Relaxed structures from a DFT study of OSiO adsorbed on Al-terminated γ-TiAl(110)

They can include metastable forms and reference structures, such as a clean host or a free molecule. Learned potentials proposed many of the starting structures, and made any amorphous part.

A slab (Al48O2SiTi36), relaxed in rev-vdW-DF2 with the first 48 atoms held:
87
Lattice="12.1905 0 0 -4.0635 11.2331 0 0 0 22.5" pbc="T T F"
Al 0 1.404 6
Al 4.064 1.404 6
Al 8.127 1.404 6
Al 0 4.212 6
Al 4.064 4.212 6
Al 8.127 4.212 6
Al 0 7.021 6
Al 4.064 7.021 6
Al 8.127 7.021 6
Al 0 9.829 6
Al 4.064 9.829 6
Al 8.127 9.829 6
Ti 2.032 0 7.404
Ti 6.095 0 7.404
Ti 10.159 0 7.404
Ti 2.032 2.808 7.404
Ti 6.095 2.808 7.404
Ti 10.159 2.808 7.404
Ti -2.032 5.617 7.404
Ti 2.032 5.617 7.404
Ti 6.095 5.617 7.404
Ti -2.032 8.425 7.404
Ti 2.032 8.425 7.404
Ti 6.095 8.425 7.404
Al 0 1.404 8.808
Al 4.064 1.404 8.808
Al 8.127 1.404 8.808
Al 0 4.212 8.808
Al 4.064 4.212 8.808
Al 8.127 4.212 8.808
Al 0 7.021 8.808
Al 4.064 7.021 8.808
Al 8.127 7.021 8.808
Al 0 9.829 8.808
Al 4.064 9.829 8.808
Al 8.127 9.829 8.808
Ti 2.032 0 10.212
Ti 6.095 0 10.212
Ti 10.159 0 10.212
Ti 2.032 2.808 10.212
Ti 6.095 2.808 10.212
Ti 10.159 2.808 10.212
Ti -2.032 5.617 10.212
Ti 2.032 5.617 10.212
Ti 6.095 5.617 10.212
Ti -2.032 8.425 10.212
Ti 2.032 8.425 10.212
Ti 6.095 8.425 10.212
Al 0.003 1.405 11.633
Al 4.026 1.408 11.596
Al 0.011 4.207 11.627
Al 4.042 4.247 11.616
Al 0.013 7.036 11.621
Al 8.135 6.979 11.631
Al -0.018 9.815 11.608
Al 8.129 9.83 11.627
Al 8.139 1.402 11.672
Al 8.146 4.165 11.67
Al 4.076 7.049 11.651
Al 4.092 9.866 11.674
Ti 5.939 -0.001 13.004
Ti 2.038 2.833 13.018
Ti 5.933 2.818 13.009
Ti -1.971 5.602 12.995
Ti 2.021 5.674 13.026
Ti -2.045 8.405 13.002
Ti 6.165 8.399 13.017
Ti -2.033 11.225 13.015
Ti 6.082 5.579 13.086
Ti 2.014 8.476 13.088
Ti 10.249 0.004 13.165
Ti 10.246 2.794 13.168
Al -0.012 7.043 14.349
Al 0.168 1.406 14.408
Al 3.994 1.408 14.368
Al 7.756 1.403 14.373
Al 4.005 4.245 14.368
Al 8.166 4.246 14.384
Al 0.071 4.259 14.377
Al 4.099 7.035 14.366
Al 8.197 6.985 14.36
Al -0.064 9.821 14.36
Al 4.119 9.781 14.388
Al 8.197 9.784 14.381
O 9.01 0.158 15.037
O 9.013 2.646 15.038
Si 10.162 1.401 15.734

A slab (Al48O2SiTi36), relaxed in rev-vdW-DF2 with the first 48 atoms held:
87
Lattice="12.1905 0 0 -4.0635 11.2331 0 0 0 22.5" pbc="T T F"
Al 0 1.404 6
Al 4.064 1.404 6
Al 8.127 1.404 6
Al 0 4.212 6
Al 4.064 4.212 6
Al 8.127 4.212 6
Al 0 7.021 6
Al 4.064 7.021 6
Al 8.127 7.021 6
Al 0 9.829 6
Al 4.064 9.829 6
Al 8.127 9.829 6
Ti 2.032 0 7.404
Ti 6.095 0 7.404
Ti 10.159 0 7.404
Ti 2.032 2.808 7.404
Ti 6.095 2.808 7.404
Ti 10.159 2.808 7.404
Ti -2.032 5.617 7.404
Ti 2.032 5.617 7.404
Ti 6.095 5.617 7.404
Ti -2.032 8.425 7.404
Ti 2.032 8.425 7.404
Ti 6.095 8.425 7.404
Al 0 1.404 8.808
Al 4.064 1.404 8.808
Al 8.127 1.404 8.808
Al 0 4.212 8.808
Al 4.064 4.212 8.808
Al 8.127 4.212 8.808
Al 0 7.021 8.808
Al 4.064 7.021 8.808
Al 8.127 7.021 8.808
Al 0 9.829 8.808
Al 4.064 9.829 8.808
Al 8.127 9.829 8.808
Ti 2.032 0 10.212
Ti 6.095 0 10.212
Ti 10.159 0 10.212
Ti 2.032 2.808 10.212
Ti 6.095 2.808 10.212
Ti 10.159 2.808 10.212
Ti -2.032 5.617 10.212
Ti 2.032 5.617 10.212
Ti 6.095 5.617 10.212
Ti -2.032 8.425 10.212
Ti 2.032 8.425 10.212
Ti 6.095 8.425 10.212
Al 0.004 1.41 11.634
Al 4.032 1.376 11.607
Al 0.03 4.214 11.639
Al 4.038 4.22 11.603
Al 0 7.018 11.641
Al 4.069 7.037 11.612
Al -0.013 9.815 11.633
Al 8.136 9.805 11.63
Al 4.078 9.859 11.633
Al 8.143 1.43 11.653
Al 8.14 4.202 11.687
Al 8.136 6.988 11.659
Ti 6.056 0.011 13.044
Ti 10.203 0.001 13.017
Ti 2.045 2.784 13.042
Ti 5.946 2.786 12.963
Ti 6.008 5.604 13.045
Ti 2.063 5.666 13.024
Ti 6.086 8.417 13.024
Ti 2.078 8.471 13.006
Ti -2.058 11.197 13.046
Ti 10.211 2.818 13.094
Ti -2.04 8.367 13.079
Ti -1.979 5.565 13.164
Al 8.023 1.318 14.347
Al -0.008 9.822 14.347
Al 0.055 1.389 14.402
Al 4.03 1.375 14.361
Al 4.029 4.207 14.355
Al 7.837 4.25 14.419
Al 8.093 6.991 14.369
Al 0.126 7.091 14.357
Al 4.054 7.053 14.356
Al 4.104 9.845 14.359
Al 8.129 9.801 14.369
Al 0.399 4.297 14.518
O -1.472 4.249 14.707
O 8.743 2.821 15.214
Si 10.459 2.852 15.786

A slab (Al48O2SiTi36), relaxed in rev-vdW-DF2 with the first 48 atoms held:
87
Lattice="12.1905 0 0 -4.0635 11.2331 0 0 0 22.5" pbc="T T F"
Al 0 1.404 6
Al 4.064 1.404 6
Al 8.127 1.404 6
Al 0 4.212 6
Al 4.064 4.212 6
Al 8.127 4.212 6
Al 0 7.021 6
Al 4.064 7.021 6
Al 8.127 7.021 6
Al 0 9.829 6
Al 4.064 9.829 6
Al 8.127 9.829 6
Ti 2.032 0 7.404
Ti 6.095 0 7.404
Ti 10.159 0 7.404
Ti 2.032 2.808 7.404
Ti 6.095 2.808 7.404
Ti 10.159 2.808 7.404
Ti -2.032 5.617 7.404
Ti 2.032 5.617 7.404
Ti 6.095 5.617 7.404
Ti -2.032 8.425 7.404
Ti 2.032 8.425 7.404
Ti 6.095 8.425 7.404
Al 0 1.404 8.808
Al 4.064 1.404 8.808
Al 8.127 1.404 8.808
Al 0 4.212 8.808
Al 4.064 4.212 8.808
Al 8.127 4.212 8.808
Al 0 7.021 8.808
Al 4.064 7.021 8.808
Al 8.127 7.021 8.808
Al 0 9.829 8.808
Al 4.064 9.829 8.808
Al 8.127 9.829 8.808
Ti 2.032 0 10.212
Ti 6.095 0 10.212
Ti 10.159 0 10.212
Ti 2.032 2.808 10.212
Ti 6.095 2.808 10.212
Ti 10.159 2.808 10.212
Ti -2.032 5.617 10.212
Ti 2.032 5.617 10.212
Ti 6.095 5.617 10.212
Ti -2.032 8.425 10.212
Ti 2.032 8.425 10.212
Ti 6.095 8.425 10.212
Al 0.003 1.414 11.631
Al 4.059 1.408 11.635
Al 8.128 1.393 11.626
Al -0.002 4.219 11.632
Al 4.066 4.215 11.632
Al 8.126 4.212 11.626
Al 8.127 7.018 11.639
Al -0.007 9.834 11.625
Al 4.067 9.826 11.625
Al 8.13 9.828 11.628
Al -0.006 7.021 11.668
Al 4.07 7.021 11.67
Ti 2.012 0.023 13.037
Ti 10.181 0.001 13.033
Ti 6.124 2.781 13.023
Ti 10.133 2.795 13.021
Ti 2.028 11.216 13.04
Ti 2.029 2.848 13.059
Ti 6.09 5.6 13.066
Ti 10.161 5.604 13.068
Ti 2.035 5.65 13.06
Ti -2.024 8.431 13.056
Ti 2.026 8.434 13.06
Ti 6.093 8.427 13.059
Al 4.061 1.404 14.349
Al -0.044 4.197 14.349
Al 4.109 4.187 14.349
Al -0.041 9.844 14.335
Al 4.097 9.83 14.333
Al -0.007 1.421 14.355
Al 8.137 1.38 14.356
Al 8.125 4.193 14.358
Al 8.128 7.019 14.379
Al 8.133 9.835 14.357
Al -0.437 6.987 14.739
Al 4.503 6.979 14.741
Si 2.033 7.489 15.408
O 0.644 7.132 16.181
O 3.422 7.128 16.181

A slab (Al48O2SiTi36), relaxed in rev-vdW-DF2 with the first 48 atoms held:
87
Lattice="12.1905 0 0 -4.0635 11.2331 0 0 0 22.5" pbc="T T F"
Al 0 1.404 6
Al 4.064 1.404 6
Al 8.127 1.404 6
Al 0 4.212 6
Al 4.064 4.212 6
Al 8.127 4.212 6
Al 0 7.021 6
Al 4.064 7.021 6
Al 8.127 7.021 6
Al 0 9.829 6
Al 4.064 9.829 6
Al 8.127 9.829 6
Ti 2.032 0 7.404
Ti 6.095 0 7.404
Ti 10.159 0 7.404
Ti 2.032 2.808 7.404
Ti 6.095 2.808 7.404
Ti 10.159 2.808 7.404
Ti -2.032 5.617 7.404
Ti 2.032 5.617 7.404
Ti 6.095 5.617 7.404
Ti -2.032 8.425 7.404
Ti 2.032 8.425 7.404
Ti 6.095 8.425 7.404
Al 0 1.404 8.808
Al 4.064 1.404 8.808
Al 8.127 1.404 8.808
Al 0 4.212 8.808
Al 4.064 4.212 8.808
Al 8.127 4.212 8.808
Al 0 7.021 8.808
Al 4.064 7.021 8.808
Al 8.127 7.021 8.808
Al 0 9.829 8.808
Al 4.064 9.829 8.808
Al 8.127 9.829 8.808
Ti 2.032 0 10.212
Ti 6.095 0 10.212
Ti 10.159 0 10.212
Ti 2.032 2.808 10.212
Ti 6.095 2.808 10.212
Ti 10.159 2.808 10.212
Ti -2.032 5.617 10.212
Ti 2.032 5.617 10.212
Ti 6.095 5.617 10.212
Ti -2.032 8.425 10.212
Ti 2.032 8.425 10.212
Ti 6.095 8.425 10.212
Al -0.026 1.432 11.587
Al 8.168 1.406 11.636
Al 8.13 4.188 11.636
Al 0.008 4.264 11.617
Al 8.113 6.988 11.611
Al 4.104 9.817 11.638
Al 8.093 9.808 11.585
Al 4.061 1.396 11.676
Al 4.066 4.176 11.662
Al 4.061 7.005 11.65
Al 0.032 7.08 11.658
Al 0.009 9.844 11.676
Ti 1.826 0.004 12.994
Ti 1.9 2.829 13.028
Ti 10.196 2.87 13.011
Ti 6.121 5.494 13.048
Ti -2.009 5.687 13.005
Ti 6.105 8.345 13.008
Ti -2.164 8.445 13.019
Ti 6.145 11.232 13.006
Ti 2.031 5.674 13.089
Ti 2.111 11.228 13.067
Ti 6.151 2.671 13.221
Ti 2.12 8.544 13.232
Al 3.778 1.349 14.337
Al 8.1 6.987 14.346
Al -0.268 9.898 14.335
Al -0.06 1.437 14.361
Al 4.033 4.131 14.361
Al 8.26 4.242 14.366
Al -0.024 4.289 14.361
Al 4.194 6.94 14.382
Al -0.027 7.125 14.358
Al 8.053 9.8 14.36
Al 8.583 1.421 14.53
Al 4.525 9.803 14.533
O 6.748 1.259 14.744
O 2.693 9.966 14.749
Si 1.849 11.226 15.724

A slab (Al48O2SiTi36), relaxed in rev-vdW-DF2 with the first 48 atoms held:
87
Lattice="12.1905 0 0 -4.0635 11.2331 0 0 0 22.5" pbc="T T F"
Al 0 1.404 6
Al 4.064 1.404 6
Al 8.127 1.404 6
Al 0 4.212 6
Al 4.064 4.212 6
Al 8.127 4.212 6
Al 0 7.021 6
Al 4.064 7.021 6
Al 8.127 7.021 6
Al 0 9.829 6
Al 4.064 9.829 6
Al 8.127 9.829 6
Ti 2.032 0 7.404
Ti 6.095 0 7.404
Ti 10.159 0 7.404
Ti 2.032 2.808 7.404
Ti 6.095 2.808 7.404
Ti 10.159 2.808 7.404
Ti -2.032 5.617 7.404
Ti 2.032 5.617 7.404
Ti 6.095 5.617 7.404
Ti -2.032 8.425 7.404
Ti 2.032 8.425 7.404
Ti 6.095 8.425 7.404
Al 0 1.404 8.808
Al 4.064 1.404 8.808
Al 8.127 1.404 8.808
Al 0 4.212 8.808
Al 4.064 4.212 8.808
Al 8.127 4.212 8.808
Al 0 7.021 8.808
Al 4.064 7.021 8.808
Al 8.127 7.021 8.808
Al 0 9.829 8.808
Al 4.064 9.829 8.808
Al 8.127 9.829 8.808
Ti 2.032 0 10.212
Ti 6.095 0 10.212
Ti 10.159 0 10.212
Ti 2.032 2.808 10.212
Ti 6.095 2.808 10.212
Ti 10.159 2.808 10.212
Ti -2.032 5.617 10.212
Ti 2.032 5.617 10.212
Ti 6.095 5.617 10.212
Ti -2.032 8.425 10.212
Ti 2.032 8.425 10.212
Ti 6.095 8.425 10.212
Al 0.003 1.397 11.619
Al 4.04 1.391 11.647
Al 8.147 1.405 11.636
Al 0.019 4.233 11.617
Al 4.048 4.234 11.617
Al 0.011 7.038 11.636
Al 4.065 7.028 11.641
Al 8.123 7.005 11.639
Al 0.006 9.832 11.64
Al 8.113 9.828 11.628
Al 8.129 4.2 11.651
Al 4.066 9.843 11.654
Ti 6.039 2.827 12.922
Ti 2.025 2.832 13.039
Ti 10.236 2.824 12.963
Ti -2.007 5.63 13.033
Ti -2.056 8.426 13.028
Ti 6.116 8.414 13.031
Ti -2.06 11.21 13.019
Ti 6.085 0.03 13.079
Ti 10.139 0.022 13.103
Ti 2.035 5.642 13.065
Ti 6.106 5.586 13.07
Ti 2.042 8.459 13.078
Al 0.002 1.418 14.361
Al -0.009 4.23 14.358
Al 4.063 4.186 14.373
Al 8.294 4.299 14.447
Al -0.005 7.043 14.36
Al 4.069 7.023 14.371
Al 8.133 7.031 14.375
Al -0.032 9.826 14.364
Al 4.126 9.813 14.382
Al 8.118 9.828 14.356
O 6.336 1.473 14.522
Al 3.651 1.372 14.569
Al 8.341 1.413 14.589
Si 6.095 2.813 15.693
O 7.897 2.94 15.657
